Relaxed structures from a DFT study of interstitial O in amorphous In-Ga oxide (In:Ga = 3:1)

They can include metastable forms and reference structures, such as a clean host or a free molecule. Learned potentials proposed many of the starting structures, and made any amorphous part.

A periodic cell (Ga18In54O109, charge -2), relaxed in HSE06:
181
Lattice="13.2593 0 0 0 13.2593 0 0 0 13.2593" pbc="T T T"
O 9.834 12.418 0.042
In 4.844 10.358 0.082
O 1.515 7.723 0.239
O 2.082 2.36 0.296
Ga 5.396 4.588 0.342
In 4.237 1.352 0.373
O 0.226 0.037 0.489
In 8.399 10.676 0.538
In 3.404 7.057 0.617
In 11.514 11.333 0.805
Ga 1.968 4.075 0.938
O 7.212 4.157 0.918
O 0.286 4.807 0.911
O 5.332 6.321 0.88
O 11.417 6.872 0.89
Ga 1.489 11.973 1.047
O 8.691 6.753 1.191
O 10.111 4.489 1.287
In 6.806 7.644 1.266
O 10.157 9.81 1.332
O 3.059 13.149 1.268
O 4.757 3.17 1.383
O 11.623 2.025 1.517
O 0.097 10.669 1.492
O 5.793 0.637 1.598
O 8.609 1.128 1.814
In 6.881 2.346 2.061
Ga 8.441 5.051 2.105
O 4.609 10.615 2.068
In 12.014 5.221 2.333
In 12.811 0.591 2.407
In 10.306 8.038 2.361
O 7.716 11.342 2.356
O 2.595 4.659 2.58
O 3.197 7.454 2.685
In 10.121 2.503 2.819
In 5.812 12.172 2.77
O 11.183 12.482 2.765
Ga 2.77 0.28 3.042
O 6.165 8.412 3.01
O 1.225 12.498 2.953
In 8.971 12.735 3.143
O 8.377 3.52 3.223
O 0.215 6.443 3.333
Ga 2.009 6.221 3.399
In 4.047 3.387 3.504
In 4.171 9.099 3.527
O 2.528 1.974 3.631
O 10.69 6.341 3.63
In 0.11 10.403 3.587
O 11.629 3.711 3.714
O 11.662 9.074 3.735
O 7.686 5.927 3.765
O 6.013 2.526 3.939
O 4.236 12.996 4.004
O 8.761 8.363 4.124
O 2.031 9.683 4.18
O 9.883 1.058 4.395
O 12.622 1.062 4.414
O 5.033 4.981 4.404
O 6.999 12.901 4.398
Ga 7.006 7.614 4.465
Ga 11.307 12.909 4.831
In 6.951 4.212 4.905
O 9.613 11.678 4.949
Ga 12.562 2.827 4.991
In 12.38 7.101 4.955
In 10.118 9.568 5.1
O 4.64 10.385 5.104
O 2.4 6.147 5.204
O 12.604 11.568 5.153
In 9.377 6.209 5.328
O 5.224 7.726 5.29
O 1.01 3.317 5.387
In 5.806 1.101 5.472
Ga 4.238 6.186 5.503
Ga 2.299 2.004 5.688
In 3.458 11.976 5.653
O 4.131 2.377 5.767
O 1.992 0.213 5.908
O 8.834 4.145 5.91
O 0.044 8.721 5.903
Ga 1.797 9.166 5.936
In 9.441 2.098 6.133
In 7.788 12.032 6.122
O 10.731 7.566 6.163
O 7.577 6.862 6.292
O 12.79 5.545 6.387
O 11.434 2.84 6.461
O 7.644 0.955 6.645
O 11.329 0.072 6.746
In 1.481 4.861 6.787
In 5.211 9.357 6.81
O 7.226 10.098 6.777
O 1.966 10.904 6.79
In 0.394 12.426 6.785
O 5.062 12.824 6.764
O 6.411 3.488 6.877
O 3.136 8.492 7.004
O 10.294 10.011 7.097
O 4.023 5.43 7.169
O 2.343 2.918 7.548
In 4.471 3.432 7.634
In 11.538 4.61 7.722
In 12.128 9.043 7.655
Ga 7.142 7.03 8.079
In 10.732 11.842 8.071
O 8.604 12.136 8.081
In 7.978 3.882 8.207
In 11.731 1.474 8.346
O 9.553 2.108 8.26
O 9.605 5.167 8.286
O 12.736 11.134 8.273
O 5.524 7.936 8.36
O 0.422 0.485 8.478
In 3.376 6.965 8.501
O 0.737 8.623 8.514
In 8.511 9.902 8.464
O 4.457 10.608 8.499
Ga 4.677 12.473 8.504
O 1.618 5.845 8.61
In 2.292 9.999 8.705
In 8.041 0.779 8.899
O 12.578 3.192 8.881
O 6.868 5.487 9.056
O 8.448 7.875 9.138
O 3.095 12.999 9.195
In 2.111 1.636 9.256
O 11.394 8.074 9.342
O 4.295 2.544 9.508
O 6.002 0.04 9.553
O 11.952 5.584 9.582
In 0.177 7.059 9.707
O 10.17 10.555 9.668
O 7.233 2.595 9.782
O 11.272 13.168 9.765
In 10.012 6.418 9.891
O 3.08 8.51 10.019
O 4.128 5.795 10.075
O 7.022 10.04 10.063
In 13.194 12.23 10.157
In 5.064 9.089 10.267
O 1.572 10.85 10.47
Ga 5.505 1.682 10.617
Ga 5.879 5.829 10.58
O 1.635 3.067 10.681
In 12.912 4.03 10.736
O 8.382 13.138 10.834
In 2.744 4.704 11.016
In 6.69 11.861 10.982
In 11.227 9.24 11.11
O 1.254 0.314 11.18
O 6.243 7.518 11.154
In 10.102 12.037 11.212
O 0.908 5.709 11.277
O 4.752 11.011 11.343
In 2.98 12.317 11.269
In 8.02 8.537 11.361
O 13.117 8.301 11.524
O 8.87 5.28 11.587
O 4.175 0.738 11.693
O 9.952 7.563 11.713
In 7.787 3.514 11.784
O 5.857 4.472 11.803
O 11.988 11.157 11.818
O 9.226 10.115 11.943
O 12.575 2.342 11.954
In 1.831 9.209 12.017
O 11.534 4.98 12.243
O 6.492 1.83 12.264
O 9.296 2.253 12.407
Ga 0.786 1.448 12.567
O 3.911 8.667 12.638
In 8.157 0.577 13.015
Ga 10.049 6.016 12.959
In 13.16 6.564 12.953
O 2.449 11.052 13.001
O 6.911 12.043 13.001
In 11.032 3.069 13.092
O 3.224 4.999 13.072
O 6.87 9.239 13.249
